Relaxed structures: In0.9375Ga0.0625As0.9375Sb0.0625/Al0.5Ga0.5As0.375Sb0.625 on InP(001)

Each layer is strained to the substrate's lattice, and an alloy is one quasirandom cell.

Bulk In0.9375Ga0.0625As0.9375Sb0.0625, strained in its (001) plane (In0.9375Ga0.0625As0.9375Sb0.0625), relaxed in r2SCAN+rVV10:
{"group": "Pm", "cell": {"a": 8.323, "b": 8.323, "c": 12.615, "beta": 90.0}, "sites": [["As", "1a", 0.2502, 0, 0.9378], ["As", "1a", 0.2613, 0, 0.4447], ["As", "1a", 0.7384, 0, 0.4449], ["As", "1b", 0.2499, 0.5, 0.4375], ["As", "1b", 0.2513, 0.5, 0.9352], ["As", "1b", 0.7487, 0.5, 0.9346], ["As", "1b", 0.7502, 0.5, 0.4376], ["As", "2c", 0.0015, 0.2518, 0.1919], ["As", "2c", 0.0029, 0.2517, 0.6856], ["As", "2c", 0.497, 0.2397, 0.6779], ["As", "2c", 0.4985, 0.2531, 0.1898], ["Ga", "1a", 0.4997, 0, 0.5618], ["In", "1a", 0.0103, 0, 0.0699], ["In", "1a", 0.49, 0, 0.0696], ["In", "1a", 0.9999, 0, 0.5623], ["In", "1b", 0.0015, 0.5, 0.5607], ["In", "1b", 0.4986, 0.5, 0.5607], ["In", "1b", 0.5001, 0.5, 0.0614], ["In", "1b", 0.9999, 0.5, 0.0618], ["In", "2c", 0.252, 0.2488, 0.3166], ["In", "2c", 0.2529, 0.2479, 0.8108], ["In", "2c", 0.747, 0.2577, 0.8032], ["In", "2c", 0.748, 0.2473, 0.3152], ["Sb", "1a", 0.7502, 0, 0.9376]]}

A superlattice of the two layers (14 Al, 30 As, 11 Ga, 23 In and 18 Sb atoms), relaxed in r2SCAN:
96
Lattice="8.3226 0 0 0 8.3226 0 0 0 36.9812" pbc="T T T"
In 4.194 8.31 0.815
In 0.003 4.194 0.901
In 4.162 4.172 0.851
In 8.297 8.293 0.907
As 2.101 4.174 2.428
As 6.226 4.18 2.43
As 2.123 8.308 2.411
As 6.205 8.305 2.468
In 2.129 2.083 3.975
In 6.2 2.102 3.992
In 2.119 6.238 4.014
In 6.209 6.221 4.039
As 0.007 2.077 5.472
As 0.009 6.247 5.539
As 4.16 2.175 5.63
As 4.157 6.148 5.657
In 0.001 0.033 7.063
In 4.164 0.007 7.11
In 0.005 4.131 7.057
Ga 4.16 4.155 7.102
As 2.164 4.13 8.543
As 6.163 4.131 8.543
As 2.063 0.031 8.641
As 6.263 0.03 8.643
In 2.024 6.216 10.106
In 6.301 6.217 10.113
In 2.104 2.107 10.213
In 6.22 2.106 10.219
As 0.005 6.224 11.748
As 0.005 2.099 11.761
As 4.158 2.079 11.818
Sb 4.158 6.249 11.816
In 0.004 4.164 13.346
In 0.015 8.321 13.322
In 4.145 0.091 13.492
In 4.156 4.076 13.472
As 2.031 0.019 15.01
As 6.289 0.022 14.958
As 2.043 4.142 14.979
As 6.279 4.14 14.959
In 6.28 2.085 16.546
In 2.071 6.22 16.547
In 6.248 6.238 16.492
In 2.044 2.103 16.59
As 4.181 2.104 18.112
As 4.185 6.221 18.096
As 8.294 6.219 18.125
As 8.302 2.101 18.19
Al 4.186 8.316 19.395
Al 8.293 8.303 19.44
Ga 4.22 4.169 19.507
Al 8.235 4.18 19.522
Sb 2.085 4.181 21.036
As 6.228 4.168 20.955
Sb 2.093 8.31 20.963
Sb 6.222 8.313 21.04
Al 6.22 2.223 22.458
Al 6.232 6.097 22.479
Al 2.105 2.048 22.558
Ga 2.094 6.284 22.585
Sb 4.188 2.098 24.133
Sb 8.297 2.094 24.055
Sb 4.182 6.223 24.131
Sb 8.304 6.224 24.101
Al 8.195 0.023 25.655
Ga 0.1 4.135 25.655
Ga 4.05 4.163 25.719
Ga 4.283 8.319 25.694
Sb 2.072 0.008 27.127
As 2.049 4.136 27.147
Sb 6.261 4.148 27.121
As 6.262 0.026 27.162
Al 6.248 2.003 28.642
Ga 2.077 2.168 28.638
Ga 1.989 6.133 28.572
Ga 6.326 6.319 28.551
As 4.172 2.115 30.009
As 8.314 2.095 30.01
Sb 4.169 6.226 30.025
As 8.306 6.221 30.007
Al 0.023 8.321 31.327
Al 4.131 0.124 31.432
Al 8.222 4.155 31.406
Ga 4.266 4.072 31.517
Sb 6.27 0.015 32.93
Sb 2.059 4.14 32.945
As 6.284 4.129 32.94
Sb 2.046 0.023 32.988
Al 6.286 2.177 34.443
Al 6.257 6.129 34.384
Ga 2.082 6.23 34.505
Al 2.043 2.094 34.58
Sb 4.201 2.1 36.03
Sb 4.197 6.22 35.999
Sb 8.301 6.233 36.033
Sb 8.285 2.091 36.128
